Relaxed surfaces of ZrAsSe (P4/nmm)

Miller indices refer to the conventional cell with roughly a = 3.8 Å, c = 8.2 Å. A slab's termination, or an adsorbate's site, needn't be the most stable one. Unless it was free, the lattice is the bulk crystal's, which may come from another functional.

A (001) slab (4 As, 4 Se and 4 Zr atoms), relaxed in r2SCAN:
12
Lattice="3.8505 0 0 0 3.8505 0 0 0 29.0654" pbc="T T F"
Se 2.888 2.888 7.398
Zr 0.963 0.963 8.478
As 2.888 0.963 10.505
As 0.963 2.888 10.505
Zr 2.888 2.888 12.563
Se 0.963 0.963 13.525
Se 2.888 2.888 15.541
Zr 0.963 0.963 16.502
As 2.888 0.963 18.561
As 0.963 2.888 18.561
Zr 2.888 2.888 20.588
Se 0.963 0.963 21.667
